Relaxed crystal structures

CaLa2SnO6 (R-3), relaxed in r2SCAN:
{"group": "R-3", "cell": {"a": 5.952, "c": 14.147}, "sites": [["Ca", "3a", 0, 0, 0], ["La", "6c", 0, 0, 0.2634], ["Sn", "3b", 0, 0, 0.5], ["O", "18f", 0.0323, 0.4104, 0.2522]]}
